Relaxed surfaces of WMn3B4 (Pm)

Miller indices refer to the conventional cell with roughly a = 5.7 Å, b = 3.0 Å, c = 4.2 Å, beta = 90.0°. A slab's termination, or an adsorbate's site, needn't be the most stable one. Unless it was free, the lattice is the bulk crystal's, which may come from another functional.

A (210) slab (20 B, 15 Mn and 5 W atoms, net moment 38.8 μB), relaxed in r2SCAN with the first 16 atoms held:
40
Lattice="4.282 0 0 -0.0338 8.234 0 0 0 23.7827" pbc="T T F"
Mn 1.588 2.606 10.027
W 0.491 6.729 10.033
B 0.424 0.756 10.248
B 1.693 4.796 10.167
B 2.614 3.974 11.48
B 3.722 8.143 11.535
Mn 3.721 2.092 11.667
Mn 2.605 6.227 11.686
Mn 1.588 0.424 12.081
W 0.491 4.547 12.088
B 1.693 2.614 12.221
B 0.39 6.808 12.303
B 2.614 1.792 13.534
B 3.722 5.961 13.59
Mn 2.605 4.045 13.741
Mn 3.687 8.144 13.722
B 2.67 0.099 7.458
B 3.745 4.215 7.482
Mn 3.738 6.356 7.542
Mn 2.632 2.305 7.568
W 0.507 0.63 8.034
B 0.439 2.875 7.986
Mn 1.581 4.728 7.999
B 1.676 6.95 7.964
B 2.601 6.149 9.42
B 3.783 2.08 9.466
Mn 3.723 4.256 9.625
Mn 2.627 0.152 9.655
W 0.497 2.373 14.127
Mn 1.566 6.484 14.136
B 1.698 0.437 14.283
B 0.377 4.625 14.364
B 3.787 3.782 15.725
B 2.565 7.868 15.742
Mn 2.615 1.895 15.801
Mn 3.708 6.013 15.76
W 0.494 0.231 16.106
Mn 1.586 4.362 16.233
B 1.577 6.527 16.301
B 0.41 2.413 16.383

A (211) slab (24 B, 18 Mn and 6 W atoms, net moment 47.5 μB), relaxed in r2SCAN with the first 16 atoms held:
48
Lattice="5.2268 0 0 -1.817 7.4948 0 0 0 24.9978" pbc="T T F"
W 0.402 4.81 11.069
B 1.179 6.941 11.223
B 2.142 3.38 11.436
Mn 4.809 0.648 11.529
Mn 2.994 5.467 11.623
B 0.527 2.624 11.705
B -0.459 6.76 11.972
Mn 2.189 1.286 12.08
W 3.911 3.194 12.918
B -0.54 5.326 13.073
B 0.423 1.764 13.285
Mn 1.273 6.528 13.379
Mn 1.275 3.852 13.472
B 4.035 1.009 13.554
B 3.049 5.145 13.821
Mn -1.347 7.165 13.929
W 0.424 0.513 7.487
B 1.237 2.582 7.573
Mn 2.983 3.837 7.796
B 0.333 6.616 7.782
Mn 2.914 1.163 7.903
B -1.179 5.844 8.018
B -0.425 2.457 8.145
Mn 0.392 4.462 8.416
W 2.11 6.411 9.131
B 4.679 1.055 9.341
B 3.858 4.992 9.587
Mn 1.278 2.259 9.703
Mn -0.531 7.084 9.789
B 2.241 4.243 9.856
B 3.076 0.864 10.118
Mn 3.904 2.895 10.216
W 2.202 1.577 14.78
B 2.964 3.723 14.918
B 3.952 0.129 15.133
Mn -0.435 4.911 15.194
Mn -0.407 2.231 15.293
B 0.503 6.89 15.41
B 1.372 3.519 15.702
Mn 2.151 5.54 15.904
W -1.316 7.492 16.572
B 1.279 2.082 16.893
B 0.291 6.048 16.97
Mn 3.168 3.313 17.076
Mn 3.163 0.596 17.223
B -1.266 5.313 17.172
B -0.341 1.915 17.465
Mn 0.438 3.979 17.586

A (21-1) slab (24 B, 18 Mn and 6 W atoms, net moment 46.8 μB), relaxed in r2SCAN with the first 16 atoms held:
48
Lattice="5.2268 0 0 1.7615 7.4694 0 0 0 25.0668" pbc="T T F"
Mn 3.092 6.407 11.081
B 3.959 4.325 11.267
B 3.023 0.354 11.422
Mn 5.724 3.065 11.575
B 1.386 1.071 11.705
W 5.727 5.767 11.656
Mn 3.118 2.432 12.13
B 2.344 4.487 12.053
Mn 4.838 0.546 12.937
B 2.24 5.933 13.123
B 1.305 1.962 13.278
Mn 4.006 4.673 13.43
W 4.009 7.376 13.512
B 4.894 2.679 13.561
B 5.852 6.095 13.909
Mn 1.399 4.04 13.985
Mn 1.278 3.237 7.408
B 2.137 1.134 7.577
B 3.026 4.608 7.753
Mn 5.672 7.33 7.813
W 3.826 2.565 8.005
B 1.494 5.357 8.021
B 0.505 1.303 8.138
Mn 3.097 6.738 8.422
Mn 4.833 4.812 9.109
B 5.642 2.704 9.382
B 6.523 6.22 9.561
Mn 2.192 1.479 9.72
W 2.217 4.164 9.838
B 4.858 6.928 9.835
Mn 4.828 0.823 10.248
B 4.061 2.898 10.18
Mn 3.128 2.158 14.815
B 3.987 0.065 14.97
B 4.817 3.577 15.151
Mn 2.289 6.27 15.251
W 0.551 1.515 15.357
B 3.154 4.279 15.411
B 2.4 0.258 15.787
Mn 4.888 5.649 15.934
Mn 1.385 3.74 16.654
B 2.28 1.704 16.965
B 2.978 5.095 17.014
Mn 4.104 0.399 17.138
W 4.079 3.127 17.154
B 1.433 5.864 17.196
B 0.588 1.837 17.609
Mn 3.129 7.21 17.64

A (10-2) slab (24 B, 18 Mn and 6 W atoms, net moment 45.3 μB), relaxed in r2SCAN with the first 16 atoms held:
48
Lattice="2.9973 0 0 0 12.0505 0 0 0 25.7609" pbc="T T F"
B 1.499 7.881 11.382
B 1.499 4.898 11.623
Mn 1.499 2.623 11.748
Mn 1.499 11.676 11.783
Mn 0 6.437 12.085
W 0 9.445 12.074
B 0 4.208 12.349
B 0 1.105 12.373
B 1.499 1.107 13.387
B 1.499 10.174 13.629
Mn 1.499 4.902 13.789
Mn 1.499 7.9 13.754
W 0 2.67 14.08
Mn 0 11.713 14.091
B 0 6.382 14.379
B 0 9.485 14.355
B 1.499 9.275 7.622
Mn 1.499 1.077 7.692
Mn 1.499 4.241 7.712
B 1.499 6.478 7.686
B 0 5.809 8.036
W 0 10.81 8.045
Mn 0 7.975 8.169
B 0 2.627 8.372
B 1.499 2.625 9.325
B 1.499 11.642 9.57
Mn 1.499 6.4 9.784
Mn 1.499 9.394 9.806
Mn 0 1.155 10.067
W 0 4.181 10.057
B 0 10.97 10.301
B 0 7.862 10.375
B 1.499 6.401 15.4
B 1.499 3.408 15.623
Mn 1.499 1.145 15.799
Mn 1.499 10.179 15.787
Mn 0 4.924 16.034
W 0 7.939 16.105
B 0 2.699 16.387
B 0 11.675 16.425
B 1.499 11.692 17.416
Mn 1.499 3.496 17.823
Mn 1.499 6.282 17.835
B 1.499 8.483 17.935
W 0 1.207 18.038
Mn 0 10.101 18.041
B 0 4.897 18.194
B 0 7.913 18.352

A (11-1) slab (20 B, 15 Mn and 5 W atoms, net moment 38.7 μB), relaxed in r2SCAN with the first 14 atoms held:
40
Lattice="5.2268 0 0 -1.7465 6.148 0 0 0 25.5262" pbc="T T F"
B 4.063 1.631 10.987
W 2.219 2.972 10.995
B 1.277 5.002 11.393
B -0.36 5.6 11.879
Mn 0.498 1.393 12.356
B 3.959 2.687 12.444
Mn 3.118 0.622 12.694
Mn 3.092 4.728 12.895
B 2.344 2.604 13.242
W 0.501 3.945 13.25
B -0.442 5.975 13.647
B 4.894 0.425 14.134
Mn 4.006 2.366 14.611
B 2.24 3.66 14.698
B 3.148 3.724 7.534
Mn 2.208 5.604 7.861
B 2.195 0.712 8.009
Mn -0.445 4.871 8.219
Mn 1.349 2.76 8.319
B 0.541 0.728 8.578
W 3.899 2.034 8.73
B 3.021 4.061 9.227
B 1.353 4.628 9.638
Mn 2.216 0.441 10.14
B 0.445 1.712 10.147
Mn 3.105 5.816 10.451
Mn -0.401 3.73 10.657
Mn 1.389 1.614 14.946
Mn 1.373 5.681 15.166
B 0.645 3.589 15.546
W -1.205 4.915 15.497
B 4.822 0.804 15.9
B 3.137 1.378 16.306
Mn 2.333 3.308 16.92
B 0.525 4.619 17.091
Mn -0.406 2.594 17.232
Mn 1.402 0.513 17.394
B -1.162 4.607 17.732
W 2.313 5.948 17.672
B 3.017 1.691 18.038

A (110) slab (16 B, 12 Mn and 4 W atoms, net moment 31.2 μB), relaxed in r2SCAN with the first 13 atoms held:
32
Lattice="4.282 0 0 -0.0338 6.3912 0 0 0 24.9216" pbc="T T F"
B 0.424 0.271 10.415
B 2.614 3.714 10.546
W 0.491 4.452 10.938
Mn 3.721 1.992 11.328
B 1.693 2.665 11.686
B 3.722 6.274 11.905
Mn 1.588 0.546 12.257
Mn 2.605 4.508 12.664
B 0.39 5.257 13.062
B 2.614 2.309 13.193
W 0.491 3.046 13.585
Mn 3.721 0.587 13.976
B 1.693 1.259 14.333
Mn 2.574 0.969 7.446
B 0.391 1.605 7.824
B 2.64 5.176 7.975
W 0.465 5.876 8.35
Mn 3.762 3.348 8.657
B 1.7 4.054 8.93
B 3.731 1.291 9.292
Mn 1.56 1.992 9.621
Mn 2.591 5.921 10.051
B 3.726 4.876 14.537
Mn 1.578 5.535 14.887
Mn 2.634 3.074 15.303
B 0.444 3.869 15.669
B 2.599 0.937 15.933
W 0.493 1.689 16.224
Mn 3.726 5.594 16.586
B 1.599 6.277 16.932
B 3.821 3.532 17.115
Mn 1.641 4.165 17.524

A (102) slab (24 B, 18 Mn and 6 W atoms, net moment 48.1 μB), relaxed in r2SCAN with the first 16 atoms held:
48
Lattice="2.9973 0 0 0 12.0985 0 0 0 25.7263" pbc="T T F"
B 0 2.35 11.366
B 0 5.323 11.444
W 0 7.626 11.683
Mn 0 10.662 11.689
Mn 1.499 0.765 11.967
Mn 1.499 3.824 11.983
B 1.499 5.997 12.202
B 1.499 9.203 12.363
B 0 0.044 13.442
B 0 9.169 13.364
W 0 2.347 13.681
Mn 0 5.383 13.686
Mn 1.499 7.584 13.965
Mn 1.499 10.643 13.981
B 1.499 0.717 14.2
B 1.499 3.924 14.361
B 0 0.733 7.445
B 0 3.649 7.412
B 1.499 4.291 7.438
Mn 0 9.071 7.649
W 0 5.892 7.78
Mn 1.499 2.127 7.872
Mn 1.499 11.446 7.865
B 1.499 7.552 8.363
B 0 7.57 9.353
B 0 10.603 9.416
Mn 0 3.839 9.645
W 0 0.778 9.716
Mn 1.499 9.084 9.946
Mn 1.499 6.055 9.989
B 1.499 11.252 10.173
B 1.499 2.383 10.345
B 0 3.884 15.417
B 0 6.866 15.403
Mn 0 0.089 15.662
W 0 9.173 15.71
Mn 1.499 5.385 15.904
Mn 1.499 2.349 15.976
B 1.499 7.53 16.168
B 1.499 10.728 16.425
B 0 10.743 17.373
Mn 0 6.826 17.628
W 0 3.979 17.71
B 0 1.675 17.816
Mn 1.499 0.156 17.952
B 1.499 5.54 18.113
Mn 1.499 9.131 18.091
B 1.499 2.331 18.156

A (101) slab (16 B, 12 Mn and 4 W atoms, net moment 32.7 μB), relaxed in r2SCAN with the first 13 atoms held:
32
Lattice="2.9973 0 0 0 7.1056 0 0 0 27.5023" pbc="T T F"
Mn 0 0.546 11.123
W 0 4.736 11.972
B 1.499 6.441 12.181
B 0 2.459 12.39
B 1.499 3.318 12.928
B 0 6.689 13.151
Mn 1.499 1.172 13.329
Mn 1.499 5.337 14.173
Mn 0 3.147 14.525
W 0 0.232 15.373
B 1.499 1.936 15.582
B 0 5.06 15.791
B 1.499 5.919 16.33
Mn 1.499 0.201 7.255
Mn 0 5.043 7.678
W 0 2.136 8.58
B 1.499 3.843 8.8
B 0 7.002 8.962
B 1.499 0.735 9.505
B 0 4.11 9.752
Mn 1.499 5.707 9.929
Mn 1.499 2.727 10.754
B 0 2.191 16.599
Mn 1.499 3.77 16.732
Mn 1.499 0.864 17.547
Mn 0 5.757 17.895
W 0 2.89 18.838
B 0 0.703 19.415
B 1.499 4.463 19.367
B 1.499 1.409 19.632
B 0 4.91 19.906
Mn 1.499 6.431 20.099

A (11-2) slab (28 B, 21 Mn and 7 W atoms, net moment 54.9 μB), relaxed in r2SCAN with the first 24 atoms held:
56
Lattice="6.3913 0 0 2.8339 6.7999 0 0 0 25.3338" pbc="T T F"
Mn 6.16 1.717 10.714
W 3.68 3.42 10.704
B 1.526 0.339 10.932
B 5.891 3.884 10.962
B 6.914 5.377 10.953
B 1.887 2.09 11.163
Mn 3.726 0.749 11.266
Mn 2.632 5.841 11.296
Mn 7.565 3.774 12.381
W 5.086 5.477 12.371
B 5.485 0.633 12.62
B 2.931 2.395 12.599
B 7.297 5.94 12.629
B 3.293 4.146 12.83
Mn 5.131 2.805 12.933
Mn 1.204 1.098 12.963
W 3.658 0.733 14.038
Mn 2.58 5.83 14.048
B 5.869 1.197 14.296
B 6.891 2.69 14.287
B 4.337 4.452 14.266
B 4.698 6.203 14.497
Mn 2.609 3.154 14.63
Mn 6.537 4.862 14.6
Mn 6.247 4.5 7.332
W 3.756 6.135 7.461
B 4.121 1.197 7.722
B 1.504 3.069 7.687
B 5.875 6.59 7.651
B 2.017 4.696 7.82
Mn 6.206 1.745 7.939
Mn 3.71 3.382 7.907
W 2.267 1.374 8.978
Mn 7.586 6.413 8.978
B 4.489 1.806 9.336
B 5.497 3.308 9.302
B 2.965 5.085 9.265
B 0.468 0.041 9.478
Mn 5.131 5.496 9.612
Mn 7.634 3.789 9.678
Mn 1.162 1.078 15.704
W 5.059 2.792 15.669
B 7.266 3.265 15.941
B 8.29 4.765 15.906
B 5.772 6.459 15.948
B 3.266 1.471 16.159
Mn 5.092 0.167 16.384
Mn 4.004 5.216 16.366
W 6.508 4.744 17.324
Mn 2.571 3.201 17.351
B 3.264 6.788 17.545
B 4.241 1.882 17.581
B 2.256 5.362 17.554
B 4.729 3.531 17.766
Mn 2.503 0.429 17.95
Mn 6.432 2.043 17.958

A (111) slab (20 B, 15 Mn and 5 W atoms, net moment 38.6 μB), relaxed in r2SCAN with the first 14 atoms held:
40
Lattice="5.2268 0 0 1.691 6.1635 0 0 0 25.5359" pbc="T T F"
Mn 2.189 2.902 10.861
W 3.911 4.975 11.088
B 1.358 0.943 11.365
Mn 6.502 5.768 11.419
B 5.65 3.721 11.868
B 4.035 3.081 12.351
Mn 3.09 1.144 12.776
B 2.968 6.069 12.845
Mn 5.697 1.917 13.11
W 2.192 3.989 13.337
B 6.557 6.12 13.613
Mn 4.783 4.782 13.668
B 3.931 2.735 14.117
B 2.317 2.095 14.6
B 3.867 5.523 7.64
B 2.328 5.059 7.918
Mn 1.289 3.114 8.236
B 4.779 1.855 8.47
Mn 3.902 3.798 8.741
W 5.616 5.925 8.785
B 3.114 1.865 9.026
Mn 1.259 0.612 9.093
B 2.132 4.704 9.641
B 5.745 4.072 10.094
B 2.986 0.874 10.552
Mn 4.812 2.106 10.569
Mn 1.367 0.171 15.046
B 6.481 5.088 15.093
Mn 3.984 0.936 15.374
W 5.708 3.018 15.585
Mn 3.092 3.786 15.919
B 4.864 5.137 15.886
B 2.234 1.768 16.366
B 0.615 1.158 16.894
Mn 6.64 5.393 17.315
B 4.787 4.123 17.456
Mn 3.997 6.136 17.62
W 3.998 2.055 17.753
B 3.178 4.139 18.076
Mn 1.466 2.839 18.196

A (112) slab (28 B, 21 Mn and 7 W atoms, net moment 53.8 μB), relaxed in r2SCAN with the first 24 atoms held:
56
Lattice="6.3913 0 0 -2.7885 6.8187 0 0 0 25.3139" pbc="T T F"
Mn 1.973 2.423 10.708
Mn 4.495 4.155 10.695
B 0.246 1.098 10.89
B 2.295 4.567 11.026
B 1.25 6.036 11.024
B -0.137 2.855 11.091
W 4.427 1.448 11.29
Mn -0.868 6.553 11.294
Mn 0.567 4.483 12.371
Mn 3.089 6.215 12.357
B -1.159 3.158 12.553
B 2.633 1.277 12.687
B 0.889 6.627 12.688
B -1.543 4.915 12.753
Mn 0.515 1.794 12.957
W 3.021 3.508 12.952
Mn 4.472 1.456 14.02
Mn -0.839 6.543 14.033
B 3.826 5.219 14.215
B 1.228 3.338 14.349
B 6.231 0.157 14.416
B 2.272 1.869 14.35
Mn -0.891 3.854 14.619
W 1.615 5.568 14.615
Mn 0.762 0 7.295
Mn 1.942 5.209 7.357
B 5.069 0.506 7.736
B 4.105 1.9 7.74
B 0.268 3.755 7.7
B -0.2 5.419 7.817
Mn 1.969 2.493 7.953
W 4.413 4.128 7.995
Mn -0.469 2.079 8.929
Mn 3.363 0.327 8.985
B -1.164 5.831 9.241
B 1.261 0.791 9.392
B 3.707 2.507 9.385
B 2.667 3.976 9.393
W 3.028 6.211 9.632
Mn 0.523 4.478 9.689
Mn 3.052 3.512 15.648
Mn 0.539 1.794 15.669
B 5.217 0.466 15.899
B 0.87 3.907 16.003
B -0.208 5.417 15.959
B 4.833 2.251 16.071
W 3.021 0.842 16.353
Mn -2.339 5.91 16.386
Mn -0.84 3.911 17.36
Mn 1.594 5.488 17.356
B 3.835 2.645 17.515
B 1.216 0.648 17.623
B 3.34 4.274 17.648
B -0.573 6.008 17.576
W 1.614 2.799 17.816
Mn 5.576 1.249 17.984

A (001) slab (12 B, 9 Mn and 3 W atoms, net moment 23.1 μB), relaxed in r2SCAN with the first 8 atoms held:
24
Lattice="2.9973 0 0 0 5.6449 0 0 0 26.6621" pbc="T T F"
Mn 1.499 3.839 11.653
B 0 5.534 11.652
Mn 1.499 1.05 12.752
B 0 2.643 12.778
B 1.499 3.004 13.725
W 0 4.712 13.816
Mn 0 1.905 14.896
B 1.499 0.302 15.01
Mn 1.499 4.019 7.304
B 0 5.458 7.415
Mn 1.499 0.997 8.308
B 0 2.651 8.479
B 1.499 2.967 9.358
W 0 4.666 9.549
Mn 0 1.877 10.583
B 1.499 0.272 10.729
Mn 1.499 3.891 15.959
B 0 5.54 15.97
Mn 1.499 1.115 16.966
B 0 2.696 17.047
B 1.499 3.055 17.983
W 0 4.786 18.15
B 1.499 0.438 19.069
Mn 0 1.831 19.1

A (011) slab (20 B, 15 Mn and 5 W atoms, net moment 39.5 μB), relaxed in r2SCAN with the first 16 atoms held:
40
Lattice="5.2268 0 0 -0.0277 5.6448 0 0 0 26.4002" pbc="T T F"
B 4.866 3.026 11.068
B 2.317 5.38 11.121
W 0.501 0.961 11.664
Mn 3.092 1.821 11.651
Mn 1.371 3.773 12.283
Mn 3.978 4.614 12.281
B 4.785 2.664 12.839
B 2.24 0.121 12.878
B 3.148 3.017 13.524
B 0.598 5.372 13.576
W 4.009 0.952 14.119
Mn 1.373 1.812 14.107
Mn 4.879 3.764 14.738
Mn 2.259 4.606 14.736
B 0.521 0.113 15.334
B 3.066 2.656 15.295
Mn 4.812 3.773 7.468
Mn 2.201 4.641 7.458
B 0.462 0.08 8.045
B 3.05 2.706 8.031
B 1.396 2.971 8.58
B 4.047 5.457 8.596
Mn 4.785 1.771 9.125
W 2.194 0.981 9.206
Mn 3.111 3.786 9.874
Mn 0.476 4.614 9.891
B 3.95 0.144 10.406
B 1.263 2.661 10.372
B 1.448 3.011 15.995
B 4.106 5.35 16.045
W 2.297 0.958 16.549
Mn 4.889 1.775 16.553
Mn 3.174 3.782 17.231
Mn 0.554 4.575 17.217
B 4.026 0.047 17.848
B 1.352 2.688 17.838
B 4.933 2.937 18.364
B 2.325 5.396 18.458
W 0.587 0.954 18.886
Mn 3.217 1.782 18.974

A (21-2) slab (28 B, 21 Mn and 7 W atoms, net moment 54.9 μB), relaxed in r2SCAN with the first 22 atoms held:
56
Lattice="7.0648 0 0 -2.5749 6.9022 0 0 0 24.865" pbc="T T F"
B 1.714 4.203 10.49
Mn -0.498 4.014 10.82
B 0.846 5.752 10.798
Mn 1.457 2.119 11.117
B 0.206 0.329 11.231
B 4.982 5.447 11.333
W 3.679 3.597 11.552
Mn 5.638 1.714 11.827
B 1.714 6.806 11.976
B 3.421 1.453 12.284
Mn -0.498 6.617 12.306
Mn 1.457 4.722 12.603
B 0.206 2.932 12.717
B 0.492 1.148 12.819
W 3.679 6.2 13.038
Mn -1.427 4.317 13.313
B 4.288 2.507 13.461
Mn 2.077 2.318 13.792
B 3.421 4.056 13.77
Mn 4.032 0.423 14.089
B 0.206 5.535 14.203
B 0.492 3.751 14.304
Mn 3.017 0.862 7.446
B -0.816 5.929 7.588
Mn 4.003 5.807 7.837
B 0.952 0.477 7.901
Mn -1.076 3.837 8.132
B 4.963 0.281 8.333
B 4.726 2.001 8.302
W 1.109 5.379 8.598
Mn 3.033 3.371 8.843
B 1.653 1.657 8.928
B 0.87 3.207 9.186
Mn -0.481 1.381 9.275
Mn -1.067 6.427 9.714
B 4.991 2.84 9.846
B 4.699 4.615 9.753
W 3.689 1.008 10.095
Mn 3.056 6.018 10.358
W 6.258 1.886 14.509
Mn 1.12 0.022 14.799
B 4.322 5.104 14.934
Mn 2.07 4.931 15.316
B 3.413 6.664 15.28
B 2.74 1.253 15.622
Mn 4.065 3.046 15.62
B 0.472 6.388 15.761
W -0.78 4.527 16.024
Mn 1.093 2.609 16.241
B -0.216 0.852 16.569
Mn 4.622 0.739 16.728
B 6.003 2.429 16.677
B 2.624 3.781 16.941
Mn 3.99 5.505 17.087
B 2.9 2.101 17.212
W 1.768 0.207 17.32

A (100) slab (8 B, 6 Mn and 2 W atoms, net moment 17.1 μB), relaxed in r2SCAN with the first 6 atoms held:
16
Lattice="2.9973 0 0 0 4.282 0 0 0 25.1877" pbc="T T F"
B 1.499 0.39 11.066
B 0 3.722 11.422
Mn 0 1.554 12.173
Mn 1.499 3.687 13.015
B 1.499 1.659 13.776
B 0 2.58 14.169
Mn 1.499 3.779 7.419
B 1.499 1.717 8.155
B 0 2.565 8.395
W 0 0.494 9.367
Mn 1.499 2.606 10.21
W 0 0.462 15.024
Mn 1.499 2.578 15.844
B 1.499 0.319 16.794
B 0 3.739 17.079
Mn 0 1.58 17.822

A (10-1) slab (12 B, 9 Mn and 3 W atoms, net moment 24 μB), relaxed in r2SCAN with the first 8 atoms held:
24
Lattice="2.9973 0 0 0 7.0648 0 0 0 24.1869" pbc="T T F"
Mn 1.499 1.427 10.791
B 0 6.859 10.96
B 1.499 3.644 11.317
B 0 2.776 11.818
B 1.499 6.572 11.933
Mn 0 4.988 12.198
W 0 0.81 13.041
Mn 1.499 3.033 13.396
Mn 1.499 4.036 7.379
B 0 2.417 7.612
B 1.499 6.169 7.984
B 0 5.421 8.235
B 1.499 2.071 8.346
Mn 0 0.501 8.676
W 0 3.392 9.638
Mn 1.499 5.584 9.993
Mn 1.499 5.924 14.258
B 0 4.303 14.388
B 1.499 1.042 14.75
B 0 0.171 15.267
B 1.499 4.031 15.368
Mn 0 2.413 15.537
W 0 5.299 16.418
Mn 1.499 0.348 16.896
